Relaxed structures from a DFT study of an N vacancy near the interface of SiO2 on Si3N4

They can include metastable forms and reference structures, such as a clean host or a free molecule. Learned potentials proposed many of the starting structures, and made any amorphous part.

A periodic cell (H22N161O150Si194, charge -3), relaxed in HSE06:
527
Lattice="11.3 11.3 0 -11.3 11.3 0 0.0291 0.0511 25.4063" pbc="T T T"
Si 1.023 19.255 0.021
O 6.27 10.146 0.127
Si 6.841 8.628 0.214
O -5.028 10.147 0.176
N 1.765 6.464 0.343
Si -4.453 8.632 0.27
Si 3.197 9.721 0.304
O -0.822 10.591 0.33
O -2.291 17.204 0.345
O -2.31 5.895 0.362
N -0.606 7.863 0.433
Si -8.102 9.725 0.355
O 10.45 10.591 0.395
N 1.769 17.782 0.371
N -0.607 19.18 0.452
O 4.993 5.899 0.739
Si -1.696 13.559 0.711
Si -1.694 2.225 0.765
N 4.166 8.349 0.767
N -7.124 8.36 0.844
O 4.993 17.208 0.793
N 1.657 9.26 0.877
O -0.242 14.252 0.934
N 1.656 20.577 0.925
O -0.246 2.935 0.978
Si 1.124 2.018 1.119
N -7.545 11.137 1.138
N 3.754 11.135 1.087
Si 1.128 13.333 1.068
Si -5.176 16.08 1.065
Si 6.119 16.077 1.094
N -3.036 3.072 1.321
Si 3.463 3.824 1.333
Si -5.815 10.91 1.333
Si 5.485 10.892 1.296
N -3.017 14.405 1.324
Si 3.46 15.136 1.341
Si -1.312 6.606 1.421
Si -1.315 17.921 1.427
N -5.044 12.336 1.65
N 6.251 12.31 1.653
O -8.755 13.836 1.694
O 2.529 13.85 1.682
N -6.224 14.805 1.716
N 5.068 14.797 1.718
N 6.6 7.949 1.777
N -4.686 7.962 1.846
N -2.062 12.173 1.828
Si -0.702 11.137 1.893
N 9.251 12.173 1.935
N -0.123 5.487 1.994
Si 1.487 6.121 1.965
Si 10.603 11.122 1.963
N -0.114 16.823 2.027
Si 1.509 17.443 1.999
Si -3.542 12.91 2.109
Si 7.744 12.881 2.144
N 0.65 12.192 2.218
N 0.647 0.889 2.288
N 2.692 4.963 2.328
Si 5 8.379 2.334
N 2.698 16.265 2.347
N -4.201 5.277 2.433
Si -6.279 8.411 2.412
N -4.21 16.58 2.406
Si 1.277 9.184 2.577
Si 1.3 20.503 2.641
Si 5.483 13.44 2.737
Si -5.801 13.459 2.745
Si -3.29 3.884 2.833
N -0.342 9.773 2.849
N -6.112 10.049 2.838
N 5.157 10.01 2.783
Si -3.283 15.212 2.839
N -2.165 7.106 2.898
Si -7.57 11.01 2.946
Si 3.728 11.002 2.891
Si -3.945 18.222 2.929
N -2.191 18.411 2.878
N -0.324 21.069 2.923
Si -3.918 6.914 2.971
H -1.056 9.062 2.956
H -1.042 20.365 3.049
N 1.42 7.531 3.065
N 1.479 18.845 3.101
H 3.595 6.767 3.294
N -4.246 13.86 3.436
N 7.022 13.861 3.426
Si -0.35 4.588 3.454
N 2.348 10.174 3.517
Si -0.345 15.958 3.501
H 3.601 18.207 3.524
N 4.332 7.394 3.568
N -8.941 10.189 3.59
N 4.262 12.549 3.621
N -7.005 12.566 3.648
N 0.862 3.412 3.73
N -1.83 3.826 3.744
N -6.891 7.476 3.719
N 0.844 14.739 3.749
Si 2.354 4.231 3.843
Si 0.674 13.011 3.837
N -1.829 15.176 3.774
Si 0.706 1.685 3.93
Si 2.361 15.531 3.859
H -1.575 13.268 4.175
H -1.585 1.633 4.307
N -0.872 12.596 4.446
Si -1.66 6.705 4.538
N 6.706 7.359 4.504
Si -1.7 18.073 4.547
N -0.168 5.963 4.621
N -4.472 7.371 4.589
N -0.732 1.289 4.716
N 2.392 5.66 4.72
Si 1.294 6.887 4.711
N 2.387 16.948 4.743
N -0.18 17.347 4.659
Si 1.337 18.223 4.756
N 1.926 12.445 4.892
N 3.387 3.507 4.98
N -9.329 12.422 4.968
N 3.435 14.813 4.973
N -2.857 5.547 5.122
Si 5.125 7.124 5.068
Si 1.828 10.726 5.092
Si 3.505 13.145 5.114
Si -7.774 13.154 5.132
N -2.933 16.893 5.094
Si -6.049 7.205 5.196
Si -9.397 10.701 5.247
H -3.851 13.771 5.234
H 7.361 13.8 5.192
Si -2.267 4.001 5.48
Si -2.3 15.398 5.498
N 0.268 10.434 5.67
N -2.036 7.783 5.842
Si -1.046 11.635 5.795
N -2.167 19.158 5.751
Si -3.511 6.837 5.937
N 8.02 14.036 5.938
Si -3.607 18.229 5.864
N 0.404 21.631 5.931
Si 3.257 4.955 5.962
N 4.828 5.593 5.974
N 8.9 10.686 5.966
Si 10.364 11.467 5.971
N -3.198 14.032 5.98
Si 3.324 16.278 5.957
N 4.88 16.96 6.024
N 1.721 7.665 6.2
N -8.111 10.144 6.24
Si 7.134 10.944 6.164
N 1.904 18.996 6.208
N 2.921 10.138 6.287
H -5.638 10.721 6.34
N -2.39 10.692 6.292
H -0.459 5 6.416
N 4.84 8.203 6.398
H -0.598 16.509 6.479
N -6.201 8.277 6.581
H 5.317 10.537 6.557
N -1.116 4.28 6.677
Si 3.2 8.493 6.749
N 4.107 12.81 6.695
N -7.047 12.858 6.664
N -1.198 15.733 6.726
Si -7.915 8.536 6.838
Si 8.952 9.204 6.823
Si -2.005 9.089 6.894
Si -6.901 11.149 6.949
Si 4.097 11.128 7.078
N 7.252 9.324 7.152
N -0.572 12.173 7.325
N -4.408 17.92 7.325
N 2.197 5.124 7.35
N -4.287 6.555 7.409
Si 0.348 10.657 7.386
N 2.331 16.453 7.366
Si -5.529 16.585 7.397
Si 7.479 13.725 7.538
Si 5.798 16.563 7.457
Si -3.794 13.823 7.572
Si 1.742 6.744 7.73
Si 6.125 8.202 7.654
N 10.606 11.864 7.657
N -5.198 14.872 7.658
N 6.083 14.851 7.661
Si 1.859 18.083 7.735
Si 0.388 21.568 7.712
N -3.582 9.166 7.768
Si -3.296 10.905 7.78
N 6.743 12.181 7.822
Si -4.953 8.137 7.877
N -0.537 9.29 7.95
N -4.438 12.21 7.941
N -1.217 20.43 8.03
Si 4.746 13.801 8.102
Si -6.581 13.861 8.086
Si -1.032 3.655 8.239
N -9.551 11.435 8.181
N 1.612 11.524 8.178
N 0.606 3.003 8.263
N 3.068 7.67 8.291
N 0.602 14.489 8.252
Si -1.033 15.142 8.285
N 3.2 18.952 8.321
N -2.321 2.557 8.403
Si 0.53 12.828 8.415
Si 0.624 1.324 8.491
N -2.341 14.04 8.526
Si 1.933 3.989 8.613
N -6.929 10.915 8.648
Si 2.007 15.361 8.628
N 4.851 5.554 8.796
N 4.16 10.854 8.781
N 0.537 18.165 8.828
N 0.508 6.915 8.94
N -7.986 14.418 8.86
N 3.304 14.362 8.885
N 4.928 16.864 8.879
Si 0.008 19.835 9.008
Si 5.749 11.645 9.144
N -2.386 11.174 9.216
N 5.546 8.183 9.339
Si 0.22 8.586 9.303
Si -5.562 11.729 9.256
Si 9.508 12.402 9.273
Si 4.253 7.032 9.377
Si -6.986 7.039 9.473
N -5.649 8.161 9.491
Si -8.526 10.998 9.482
Si 2.568 10.98 9.485
N -1.085 4.753 9.589
Si -1.876 12.784 9.597
H -6.093 16.292 9.558
H 5.308 16.3 9.629
N 5.123 13.104 9.726
N -6.152 13.214 9.724
N -1.06 16.146 9.668
N 1.66 9.544 9.873
N -0.176 1.051 9.983
N -0.201 12.614 9.982
N 1.704 4.804 10.139
Si 0.215 5.678 10.189
N -8.808 9.57 10.195
N 6.578 10.601 10.165
N 1.756 16.152 10.151
Si 0.286 17.059 10.183
H -1.752 4.416 10.272
N -4.793 10.686 10.338
H -1.827 15.992 10.304
Si -7.703 13.644 10.413
Si 3.606 13.582 10.415
Si 8.187 11.164 10.47
Si 5.899 9.148 10.723
Si -3.205 11.194 10.707
N 2.397 12.313 10.707
N -8.859 12.411 10.693
N -0.157 20.034 10.735
N 8.525 12.872 10.774
N -0.416 8.665 10.899
Si -5.37 9.152 10.864
H -2.331 18.539 10.872
N 3.848 6.519 10.984
N -2.838 12.902 10.996
H -2.505 6.988 11.063
N 3.909 17.791 11.069
Si 2.933 5.039 11.311
Si 0.709 0.826 11.379
Si 0.667 12.192 11.373
Si 2.954 16.331 11.355
Si 1.411 20.539 11.352
Si 1.145 9.216 11.464
Si -1.164 18.987 11.647
N -7.578 14.837 11.695
N 3.695 14.78 11.712
N -0.122 6.228 11.83
Si -1.329 7.504 11.769
O 7.047 8.725 11.84
N 4.497 9.186 11.832
N -0.063 17.625 11.809
O -4.12 8.787 11.894
N -6.66 9.105 12.028
N 8.755 10.762 12.102
Si 3.784 7.666 12.259
N -10.346 10.642 12.268
N 0.924 10.687 12.27
N -2.536 10.803 12.271
Si 9.11 12.496 12.295
Si -7.486 7.633 12.353
N 2.047 8.036 12.394
N -0.482 1.613 12.545
Si -2.191 12.514 12.507
N 2.119 19.335 12.479
N -0.485 12.936 12.603
O 2.255 5.435 12.751
O 2.243 16.708 12.782
Si 1.17 6.621 12.907
Si 7.481 9.961 12.853
N 6.118 11.075 12.932
O -5.634 16.055 12.922
Si 1.204 17.952 12.936
Si -3.804 9.964 13.009
O 5.644 16.032 12.968
N -5.164 11.072 13.071
Si 4.657 10.248 13.227
Si 4.55 14.833 13.242
Si -6.738 14.87 13.233
N -1.587 19.553 13.222
N -1.655 8.141 13.331
Si -6.632 10.22 13.346
H -1.113 20.436 13.392
H -1.093 8.967 13.504
O -7.999 11.064 13.53
O 3.287 11.091 13.469
O 8.069 12.974 13.501
O 5.415 13.53 13.568
O -5.871 13.567 13.604
N 4.706 7.079 13.699
O -3.239 12.989 13.682
N -6.617 7.024 13.817
Si -9.583 10.726 13.761
Si 1.726 10.753 13.762
Si 6.569 12.458 13.834
O -3.766 18.08 13.814
Si -5.265 5.955 13.947
O -3.821 6.756 13.918
Si -5.222 17.308 13.855
Si -4.765 12.472 13.965
Si 0.122 1.88 14.083
Si 0.153 13.203 14.135
O 1.155 3.12 14.218
O 1.18 14.433 14.244
Si -2.8 19.29 14.4
O 0.865 6.888 14.496
Si -2.859 7.945 14.524
N 7.632 9.47 14.529
O 0.872 18.181 14.531
O 3.608 3.757 14.589
O -10.307 11.905 14.576
O 1.008 11.91 14.599
O 3.626 15.028 14.62
N -3.676 9.456 14.659
O 1.489 9.457 14.674
O 1.494 20.766 14.732
N 4.912 9.573 14.827
N -6.394 9.549 14.945
O -1.049 2.11 15.163
Si 4.564 7.954 15.181
O -1.024 13.419 15.203
Si -6.747 7.923 15.278
O -5.032 16.526 15.279
Si 2.256 3.308 15.394
O -5.051 5.16 15.358
Si 1.558 8.039 15.42
O 6.492 11.853 15.361
Si 2.274 14.616 15.432
Si 6.366 10.221 15.518
O -4.861 11.857 15.486
Si 1.552 19.341 15.454
Si -4.96 10.212 15.632
O 3.089 7.681 15.766
O 3.074 18.974 15.857
O -2.131 19.076 15.867
O -2.172 7.761 15.979
O -8.847 13.2 16.238
O 5.644 7.434 16.306
O 2.443 13.202 16.272
O -5.646 7.399 16.384
O 1.572 4.387 16.461
O 1.579 15.694 16.484
Si -4.938 5.975 16.739
Si -4.929 17.319 16.672
Si -1.029 1.973 16.754
O -0.767 5.806 16.845
Si -1.026 13.289 16.799
O -0.774 17.111 16.815
O 0.868 8.235 16.866
O 0.855 19.537 16.904
O 6.229 10.016 17.15
Si -1.977 6.79 17.246
O 8.788 12.846 17.169
O -2.513 12.854 17.186
Si -1.962 18.143 17.17
O 0.12 0.962 17.251
O -5.064 9.99 17.255
Si -9.575 12.204 17.343
O 0.117 12.271 17.293
O -3.445 17.474 17.308
Si 0.24 4.661 17.382
O -3.447 6.097 17.371
Si 1.723 12.202 17.378
Si 0.236 15.989 17.385
O -0.693 3.362 17.47
O -9.29 10.585 17.49
O 1.987 10.577 17.491
O -0.687 14.681 17.5
O -5.768 16.437 17.701
O 5.505 16.428 17.776
Si 1.235 9.247 18.084
Si 1.262 20.561 18.099
O -6.588 14.111 18.388
O 4.726 14.096 18.412
Si 5.888 10.775 18.542
Si 8.017 13.093 18.548
Si -5.425 10.788 18.617
Si -3.295 13.104 18.561
O -3.989 14.568 18.594
O 7.319 14.555 18.615
O -1.602 18.862 18.598
O -1.618 7.507 18.672
O -0.193 9.688 18.724
O -6.881 11.479 18.749
O 4.431 11.465 18.721
O -4.435 12.026 18.745
O 6.874 12.012 18.703
O -9.006 12.879 18.712
O 2.305 12.855 18.746
Si -5.465 15.232 18.712
Si 5.845 15.214 18.761
O -0.15 21.022 18.76
O 0.592 5.049 18.899
O 0.59 16.401 18.895
Si 3.869 12.93 19.137
Si -7.449 12.952 19.124
O 2.093 8.392 19.194
O 2.132 19.717 19.214
Si -1.305 8.844 19.548
Si -1.285 20.163 19.53
O -2.223 12.811 19.726
O 9.082 12.796 19.717
O -2.723 9.572 19.791
O 8.597 9.593 19.754
O 6.075 9.821 19.85
O -5.246 9.852 19.937
O 3.815 6.548 20.213
O -5.551 15.946 20.15
O 5.777 15.93 20.202
O 3.852 17.866 20.227
Si 0.73 4.944 20.499
Si 2.486 7.457 20.477
Si 0.752 16.27 20.49
Si 2.521 18.776 20.493
O 1.836 3.793 20.743
O -7.384 13.393 20.678
O 3.934 13.387 20.688
O 1.857 15.108 20.71
Si 7.383 9.832 20.811
O 1.294 6.423 20.912
Si -3.918 9.84 20.867
O 1.328 17.737 20.918
Si 4.831 5.601 21.071
O -0.683 8.75 21.055
Si 4.852 16.91 21.094
O -0.698 20.044 21.057
Si 8.974 12.275 21.243
O -0.652 4.517 21.291
Si -2.321 12.293 21.254
O -0.632 15.841 21.277
Si 3.127 3.219 21.524
O -3.62 11.324 21.504
O 7.667 11.309 21.47
Si 3.14 14.532 21.507
O -1.056 11.362 21.62
O 10.242 11.351 21.618
O 2.851 8.44 21.722
O 2.877 19.74 21.757
O 4.007 4.513 21.949
O -5.515 6.538 22.001
O 5.781 6.527 21.962
O -4.038 8.71 22.022
O 7.262 8.694 21.959
O -2.332 13.709 22.042
O 8.956 13.685 22.043
O 4.004 15.828 21.956
Si -0.466 9.955 22.15
Si -0.457 21.249 22.15
O -10.176 10.25 22.37
O 1.11 10.261 22.373
Si -1.266 3.531 22.47
Si -1.25 14.857 22.454
O -8.653 13.747 22.836
O 2.654 13.769 22.819
Si -4.501 7.408 22.901
Si 6.801 7.401 22.851
O -0.027 2.666 23.016
Si -9.118 9.198 22.998
Si 2.169 9.195 22.969
O -0.009 13.991 22.992
O -3.227 6.482 23.293
O -3.225 17.783 23.262
O -1.183 9.461 23.505
O -1.15 20.788 23.526
Si 1.392 2.923 23.712
O -1.993 4.322 23.682
Si 1.405 14.255 23.691
O -1.968 15.645 23.669
O 1.43 4.604 23.751
O 1.251 8.143 23.796
O 1.441 15.933 23.75
O 1.259 19.458 23.831
O 3.644 6.523 23.99
O 3.656 17.852 24.034
O -8.099 9.827 24.102
O 3.196 9.829 24.055
Si -2.986 5.35 24.445
N -5.208 7.794 24.411
N 6.086 7.793 24.351
Si -2.972 16.667 24.427
Si 2.513 5.492 24.589
Si 2.513 16.819 24.609
H -1.806 13.146 24.738
H 9.519 13.07 24.804
O 1.488 13.199 24.913
O 1.471 1.887 24.952
O -4.391 4.747 25.023
O -4.373 16.046 25
Si 4.69 7.152 25.101
Si -1.362 9.269 25.1
Si -1.361 20.581 25.116
O 3.321 4.221 25.188
Si -6.609 7.165 25.163
O 3.32 15.542 25.198
O 8.41 8.892 25.3
Si 1.05 7.985 25.39
O -2.886 8.899 25.35
